Relaxed structures: P42/mnm SnO2(100) on P-421m BaS3(001)

6 cells of SnO2(100) on 2 of BaS3(001), with [010] along [110]; the film is strained by +2.2% and +1.0% in the plane and −2.2% along its normal. The learned potential PET-MAD placed the film on the substrate, for up to three pairs of terminations. DFT then relaxed up to 6 Å on each side of the interface, with the rest of the substrate held and the rest of the film rigid, and the same atoms of each slab alone.

The interface (20 Ba, 96 O, 60 S and 48 Sn atoms), relaxed in r2SCAN+rVV10:
224
Lattice="6.8689 6.8689 0 -6.8689 6.8689 0 0 0 53.76" pbc="T T F"
S -1.218 2.229 7.083
S 1.2 4.654 7.096
S -1.218 9.098 7.083
S 1.2 11.523 7.096
S -0.012 3.437 8.26
S -0.012 10.306 8.26
Ba -3.438 3.442 8.948
Ba 3.431 3.442 8.948
Ba -0.005 0.014 8.95
Ba -0.005 6.883 8.95
S -3.431 6.87 9.82
S 3.437 6.87 9.82
S -2.194 5.627 10.918
S 4.675 5.627 10.918
S -4.672 8.108 10.922
S 2.197 8.108 10.922
S -1.246 2.189 11.184
S 1.236 4.675 11.181
S -1.246 9.058 11.184
S 1.236 11.544 11.181
S -0.002 3.432 12.299
S -0.002 10.301 12.299
Ba 0 0 13.159
Ba -3.434 3.434 13.159
Ba 3.434 3.434 13.159
Ba 0 6.869 13.159
S -3.434 6.869 14.023
S 3.434 6.869 14.023
S -2.204 5.638 15.146
S 4.665 5.638 15.146
S -4.665 8.1 15.146
S 2.204 8.1 15.146
S -1.231 2.204 15.337
S 1.231 4.665 15.337
S -1.231 9.072 15.337
S 1.231 11.534 15.337
S 0 3.434 16.46
S 0 10.303 16.46
Ba 0 0 17.323
Ba -3.434 3.434 17.323
Ba 3.434 3.434 17.323
Ba 0 6.869 17.323
S -3.434 6.869 18.187
S 3.434 6.869 18.187
S -2.204 5.638 19.31
S 4.665 5.638 19.31
S -4.665 8.1 19.31
S 2.204 8.1 19.31
S -1.231 2.204 19.501
S 1.231 4.665 19.501
S -1.231 9.072 19.501
S 1.231 11.534 19.501
S 0 3.434 20.623
S 0 10.303 20.623
Ba 0 0 21.487
Ba -3.434 3.434 21.487
Ba 3.434 3.434 21.487
Ba 0 6.869 21.487
S 3.473 6.845 22.325
S -3.45 6.9 22.327
S 4.735 5.561 23.362
S -4.735 8.161 23.367
S -2.239 5.694 23.522
S 2.267 8.055 23.521
S -1.231 2.207 23.744
S 1.176 4.755 23.713
S -1.22 9.066 23.734
S 1.327 11.475 23.704
S -0.021 3.487 24.84
S 0.061 10.275 24.83
Ba -3.381 3.4 25.742
Ba 3.323 3.482 25.656
Ba -0.023 6.924 25.743
Ba 0.068 13.623 25.658
S 3.937 6.542 26.312
S -3.72 7.335 26.308
S 4.963 5.17 27.458
S -2.703 6.018 27.478
S 2.623 7.558 27.485
S -5.088 8.354 27.464
O 2.127 4.483 28.16
O 1.095 12.378 28.159
O -1.035 1.226 28.31
O -3.396 3.467 28.336
O 0.076 6.856 28.334
O -2.156 9.218 28.314
Sn -1.611 7.521 29.293
Sn 4.137 8.644 29.29
Sn -3.872 9.807 29.265
Sn -0.448 13.248 29.265
Sn 0.75 5.263 29.389
Sn 1.878 11.004 29.39
O 1.143 3.386 30.24
O -1.129 5.626 30.214
O 2.242 9.126 30.214
O 0.001 11.396 30.242
O 4.601 6.835 30.253
O -3.419 7.986 30.254
O -1.711 2.833 30.727
O -3.95 5.171 30.744
O 1.786 6.304 30.744
O -6.242 7.4 30.69
O -0.551 8.541 30.729
O -2.852 10.881 30.691
Sn 0.095 2.327 31.625
Sn -1.057 10.348 31.627
Sn -2.159 4.633 31.667
Sn 3.571 5.798 31.671
Sn -4.456 6.955 31.672
Sn 1.25 8.094 31.667
O -0.384 4.12 32.591
O -2.666 6.425 32.59
O 3.041 7.587 32.59
O -4.991 8.72 32.595
O 0.736 9.869 32.592
O -1.533 12.131 32.595
O -0.971 1.261 33.023
O -3.258 3.564 33.033
O 2.476 4.715 33.038
O -5.537 5.859 33.039
O 0.181 6.994 33.033
O -2.122 9.282 33.023
Sn 0.685 5.213 33.967
Sn -1.605 7.502 33.967
Sn 4.119 8.647 33.967
Sn -3.894 9.792 33.967
Sn 1.83 10.937 33.967
Sn -0.46 13.226 33.967
O 1.198 3.439 34.916
O -1.092 5.729 34.916
O 4.633 6.874 34.916
O -3.381 8.019 34.916
O 2.343 9.164 34.916
O 0.053 11.453 34.916
O -1.664 2.868 35.343
O -3.954 5.157 35.343
O 1.77 6.302 35.343
O -6.243 7.447 35.343
O -0.519 8.592 35.343
O -2.809 10.881 35.343
Sn 0.112 2.349 36.292
Sn -2.178 4.639 36.292
Sn 3.546 5.784 36.292
Sn -4.467 6.929 36.292
Sn 1.257 8.073 36.292
Sn -1.033 10.363 36.292
O -0.401 4.125 37.239
O -2.691 6.414 37.239
O 3.033 7.559 37.239
O -4.98 8.704 37.239
O 0.744 9.849 37.239
O -1.546 12.138 37.239
O -0.972 1.263 37.67
O -3.262 3.553 37.67
O 2.462 4.698 37.67
O -5.551 5.843 37.67
O 0.173 6.987 37.67
O -2.117 9.277 37.67
Sn 0.685 5.213 38.617
Sn -1.605 7.502 38.617
Sn 4.119 8.647 38.617
Sn -3.894 9.792 38.617
Sn 1.83 10.937 38.617
Sn -0.46 13.226 38.617
O 1.198 3.439 39.566
O -1.092 5.729 39.566
O 4.633 6.874 39.566
O -3.381 8.019 39.566
O 2.343 9.164 39.566
O 0.053 11.453 39.566
O -1.664 2.868 39.993
O -3.954 5.157 39.993
O 1.77 6.302 39.993
O -6.243 7.447 39.993
O -0.519 8.592 39.993
O -2.809 10.881 39.993
Sn 0.112 2.349 40.941
Sn -2.178 4.639 40.941
Sn 3.546 5.784 40.941
Sn -4.467 6.929 40.941
Sn 1.257 8.073 40.941
Sn -1.033 10.363 40.941
O -0.394 4.135 41.873
O -2.684 6.425 41.873
O 3.041 7.57 41.873
O -4.973 8.714 41.873
O 0.751 9.859 41.873
O -1.539 12.149 41.873
O -0.961 1.28 42.336
O -3.251 3.57 42.336
O 2.473 4.715 42.336
O -5.54 5.86 42.336
O 0.184 7.004 42.336
O -2.106 9.294 42.336
Sn 0.681 5.211 43.261
Sn -1.609 7.5 43.261
Sn 4.115 8.645 43.261
Sn -3.899 9.79 43.261
Sn 1.826 10.935 43.261
Sn -0.464 13.224 43.261
O 1.161 3.402 44.171
O -1.129 5.692 44.171
O 4.595 6.837 44.171
O -3.418 7.981 44.171
O 2.306 9.126 44.171
O 0.016 11.416 44.171
O -1.764 2.769 44.738
O -4.053 5.059 44.738
O 1.671 6.204 44.738
O -6.343 7.349 44.738
O -0.619 8.494 44.738
O -2.909 10.783 44.738
Sn 0.152 2.395 45.617
Sn -2.138 4.685 45.617
Sn 3.586 5.83 45.617
Sn -4.427 6.974 45.617
Sn 1.297 8.119 45.617
Sn -0.993 10.409 45.617
O -0.592 3.942 46.654
O -2.881 6.232 46.654
O 2.843 7.377 46.654
O -5.171 8.522 46.654
O 0.553 9.666 46.654
O -1.736 11.956 46.654

The strained slab of P42/mnm SnO2(100) alone (96 O and 48 Sn atoms), relaxed in r2SCAN+rVV10:
144
Lattice="6.8689 6.8689 0 -6.8689 6.8689 0 0 0 32" pbc="T T F"
O 2.305 4.536 6.814
O 0.015 6.825 6.814
O 5.739 7.97 6.814
O -2.274 9.115 6.814
O 3.45 10.26 6.813
O 1.16 12.549 6.813
Sn 0.751 5.27 7.846
Sn -1.539 7.56 7.847
Sn 4.185 8.705 7.846
Sn -3.829 9.85 7.847
Sn 1.895 10.995 7.846
Sn -0.394 13.284 7.846
O 1.118 3.348 8.72
O -1.172 5.638 8.72
O 4.553 6.783 8.72
O -3.461 7.927 8.72
O 2.263 9.072 8.721
O -0.027 11.362 8.721
O -1.682 2.838 9.291
O -3.972 5.127 9.291
O 1.752 6.272 9.291
O -6.261 7.417 9.292
O -0.537 8.562 9.292
O -2.827 10.852 9.291
Sn 0.131 2.361 10.2
Sn -2.159 4.651 10.2
Sn 3.565 5.795 10.2
Sn -4.449 6.94 10.2
Sn 1.275 8.085 10.2
Sn -1.014 10.374 10.2
O -0.366 4.155 11.123
O -2.655 6.444 11.124
O 3.069 7.589 11.123
O -4.944 8.734 11.123
O 0.78 9.879 11.123
O -1.51 12.168 11.123
O -0.943 1.287 11.585
O -3.233 3.577 11.585
O 2.492 4.722 11.585
O -5.522 5.867 11.585
O 0.202 7.011 11.585
O -2.088 9.301 11.585
Sn 0.705 5.224 12.516
Sn -1.585 7.514 12.516
Sn 4.139 8.659 12.516
Sn -3.874 9.804 12.516
Sn 1.85 10.949 12.516
Sn -0.44 13.238 12.516
O 1.218 3.451 13.465
O -1.071 5.741 13.465
O 4.653 6.886 13.465
O -3.361 8.031 13.465
O 2.363 9.175 13.465
O 0.073 11.465 13.465
O -1.644 2.88 13.892
O -3.933 5.169 13.892
O 1.791 6.314 13.892
O -6.223 7.459 13.892
O -0.499 8.604 13.892
O -2.789 10.893 13.892
Sn 0.132 2.361 14.84
Sn -2.157 4.651 14.84
Sn 3.567 5.796 14.84
Sn -4.447 6.941 14.84
Sn 1.277 8.085 14.84
Sn -1.013 10.375 14.84
O -0.381 4.136 15.788
O -2.67 6.426 15.788
O 3.054 7.571 15.788
O -4.96 8.716 15.788
O 0.764 9.86 15.788
O -1.526 12.15 15.788
O -0.952 1.275 16.218
O -3.242 3.565 16.218
O 2.482 4.71 16.218
O -5.531 5.854 16.218
O 0.193 6.999 16.218
O -2.097 9.289 16.218
Sn 0.705 5.224 17.165
Sn -1.585 7.514 17.165
Sn 4.139 8.659 17.165
Sn -3.874 9.804 17.165
Sn 1.85 10.949 17.165
Sn -0.44 13.238 17.165
O 1.218 3.451 18.114
O -1.071 5.741 18.114
O 4.653 6.886 18.114
O -3.361 8.031 18.114
O 2.363 9.175 18.114
O 0.073 11.465 18.114
O -1.644 2.88 18.541
O -3.933 5.169 18.541
O 1.791 6.314 18.541
O -6.223 7.459 18.541
O -0.499 8.604 18.541
O -2.789 10.893 18.541
Sn 0.132 2.361 19.489
Sn -2.157 4.651 19.489
Sn 3.567 5.796 19.489
Sn -4.447 6.941 19.489
Sn 1.277 8.085 19.489
Sn -1.013 10.375 19.489
O -0.374 4.147 20.422
O -2.663 6.437 20.422
O 3.061 7.581 20.422
O -4.953 8.726 20.422
O 0.771 9.871 20.422
O -1.519 12.161 20.422
O -0.941 1.292 20.885
O -3.23 3.582 20.885
O 2.494 4.727 20.885
O -5.52 5.871 20.885
O 0.204 7.016 20.885
O -2.086 9.306 20.885
Sn 0.701 5.222 21.809
Sn -1.589 7.512 21.809
Sn 4.135 8.657 21.809
Sn -3.878 9.802 21.809
Sn 1.846 10.946 21.809
Sn -0.444 13.236 21.809
O 1.181 3.414 22.72
O -1.109 5.704 22.72
O 4.616 6.848 22.72
O -3.398 7.993 22.72
O 2.326 9.138 22.72
O 0.036 11.428 22.72
O -1.743 2.781 23.286
O -4.033 5.071 23.286
O 1.691 6.216 23.286
O -6.323 7.361 23.286
O -0.599 8.505 23.286
O -2.888 10.795 23.286
Sn 0.172 2.407 24.165
Sn -2.117 4.697 24.165
Sn 3.607 5.841 24.165
Sn -4.407 6.986 24.165
Sn 1.317 8.131 24.165
Sn -0.973 10.421 24.165
O -0.571 3.954 25.203
O -2.861 6.244 25.203
O 2.863 7.389 25.203
O -5.151 8.534 25.203
O 0.573 9.678 25.203
O -1.716 11.968 25.203
